Relaxed crystal structures

Co2AlSn2 (P-3m1), relaxed in r2SCAN:
{"group": "P-3m1", "cell": {"a": 4.178, "c": 5.221}, "sites": [["Co", "2d", "1/3", "2/3", 0.1484], ["Al", "1a", 0, 0, 0], ["Sn", "2d", "1/3", "2/3", 0.6628]]}
